Relaxed surfaces of MnNi2 (I41/amd)

Miller indices refer to the conventional cell with roughly a = 3.6 Å, c = 21.9 Å. A slab's termination, or an adsorbate's site, needn't be the most stable one. Unless it was free, the lattice is the bulk crystal's, which may come from another functional.

A (116) slab with N added as an adsorbate (16 Mn, 1 N and 32 Ni atoms, net moment 81.3 μB), relaxed in r2SCAN with the first 24 atoms held:
49
Lattice="5.0168 0 0 0 13.3071 0 0 0 20.5789" pbc="T T F"
Mn 4.383 5.728 5.797
Mn 0.633 12.382 5.797
Mn 1.97 1.436 5.915
Mn 3.047 8.089 5.915
Ni 4.452 1.419 6.04
Ni 0.64 3.581 5.998
Ni 3.17 3.586 6.003
Ni 1.867 5.782 6.02
Ni 0.565 8.073 6.04
Ni 1.847 10.24 6.003
Ni 4.377 10.234 5.998
Ni 3.15 12.436 6.02
Ni 1.886 -0.001 7.989
Ni 0.654 2.169 8.004
Ni 3.143 2.172 8.017
Mn 1.882 4.311 7.989
Ni 4.392 4.391 7.97
Ni 3.131 6.653 7.989
Ni 1.874 8.825 8.017
Ni 4.363 8.822 8.004
Ni 0.625 11.045 7.97
Mn 3.135 10.964 7.989
Mn 4.416 0.005 8.058
Mn 0.6 6.659 8.058
Mn 4.424 2.927 10.017
Mn 0.598 9.585 10.023
Ni 0.65 0.762 10.083
Ni 3.151 0.772 10.081
Ni 1.895 2.932 10.079
Ni 0.641 5.194 10.114
Mn 3.148 5.281 10.084
Ni 1.878 7.418 10.064
Ni 4.368 7.421 10.078
Ni 3.129 9.586 10.09
Ni 4.387 11.848 10.108
Mn 1.883 11.933 10.086
Ni 3.164 3.828 12.027
Ni 0.581 8.166 12.042
Ni 4.418 1.512 12.124
Ni 1.865 5.997 12.077
Ni 4.403 6.003 12.078
Ni 1.871 10.455 12.055
Ni 0.637 12.64 12.068
Ni 3.165 12.654 12.067
Mn 1.959 1.504 12.173
Mn 3.062 8.153 12.167
Mn 0.657 3.867 12.282
Mn 4.383 10.509 12.29
N 0.659 2.289 13.138

A (116) slab with N added as an adsorbate (16 Mn, 1 N and 32 Ni atoms, net moment 81.4 μB), relaxed in r2SCAN with the first 24 atoms held:
49
Lattice="5.0168 0 0 0 13.3071 0 0 0 20.5789" pbc="T T F"
Mn 4.383 5.728 5.797
Mn 0.633 12.382 5.797
Mn 1.97 1.436 5.915
Mn 3.047 8.089 5.915
Ni 4.452 1.419 6.04
Ni 0.64 3.581 5.998
Ni 3.17 3.586 6.003
Ni 1.867 5.782 6.02
Ni 0.565 8.073 6.04
Ni 1.847 10.24 6.003
Ni 4.377 10.234 5.998
Ni 3.15 12.436 6.02
Ni 1.886 -0.001 7.989
Ni 0.654 2.169 8.004
Ni 3.143 2.172 8.017
Mn 1.882 4.311 7.989
Ni 4.392 4.391 7.97
Ni 3.131 6.653 7.989
Ni 1.874 8.825 8.017
Ni 4.363 8.822 8.004
Ni 0.625 11.045 7.97
Mn 3.135 10.964 7.989
Mn 4.416 0.005 8.058
Mn 0.6 6.659 8.058
Mn 4.423 2.932 10.024
Mn 0.59 9.583 10.025
Ni 0.643 0.767 10.07
Ni 3.128 0.771 10.065
Ni 1.897 2.945 10.072
Ni 0.627 5.196 10.11
Mn 3.13 5.269 10.1
Ni 1.873 7.416 10.065
Ni 4.36 7.415 10.074
Ni 3.121 9.587 10.089
Ni 4.373 11.847 10.111
Mn 1.865 11.936 10.089
Ni 4.401 1.474 12.016
Ni 0.556 8.166 12.042
Ni 1.832 6.016 12.078
Ni 4.359 6.007 12.071
Ni 1.857 10.458 12.054
Ni 3.142 12.64 12.079
Ni 0.618 12.651 12.079
Mn 1.912 1.443 12.168
Ni 3.16 3.806 12.159
Mn 3.043 8.163 12.166
Mn 0.594 3.869 12.257
Mn 4.375 10.506 12.296
N 1.889 2.954 13.099

A (116) slab (16 Mn and 32 Ni atoms, net moment 84.3 μB), relaxed in r2SCAN with the first 24 atoms held:
48
Lattice="5.0168 0 0 0 13.3071 0 0 0 20.5789" pbc="T T F"
Mn 4.383 5.728 5.797
Mn 0.633 12.382 5.797
Mn 1.97 1.436 5.915
Mn 3.047 8.089 5.915
Ni 4.452 1.419 6.04
Ni 0.64 3.581 5.998
Ni 3.17 3.586 6.003
Ni 1.867 5.782 6.02
Ni 0.565 8.073 6.04
Ni 1.847 10.24 6.003
Ni 4.377 10.234 5.998
Ni 3.15 12.436 6.02
Ni 1.886 -0.001 7.989
Ni 0.654 2.169 8.004
Ni 3.143 2.172 8.017
Mn 1.882 4.311 7.989
Ni 4.392 4.391 7.97
Ni 3.131 6.653 7.989
Ni 1.874 8.825 8.017
Ni 4.363 8.822 8.004
Ni 0.625 11.045 7.97
Mn 3.135 10.964 7.989
Mn 4.416 0.005 8.058
Mn 0.6 6.659 8.058
Mn 4.424 2.929 10.024
Mn 0.597 9.583 10.023
Ni 0.655 0.767 10.077
Ni 3.145 0.763 10.065
Ni 1.893 2.934 10.091
Ni 0.63 5.198 10.114
Mn 3.14 5.277 10.091
Ni 1.876 7.416 10.064
Ni 4.365 7.42 10.076
Ni 3.127 9.588 10.091
Mn 1.881 11.932 10.091
Ni 4.391 11.851 10.114
Ni 4.45 1.511 12.044
Ni 0.572 8.165 12.043
Ni 3.154 3.805 12.06
Ni 1.852 6.002 12.081
Ni 4.385 6.007 12.083
Ni 1.87 10.457 12.061
Ni 0.638 12.66 12.084
Ni 3.171 12.655 12.081
Mn 1.969 1.498 12.169
Mn 3.053 8.151 12.169
Mn 0.639 3.86 12.289
Mn 4.386 10.513 12.292
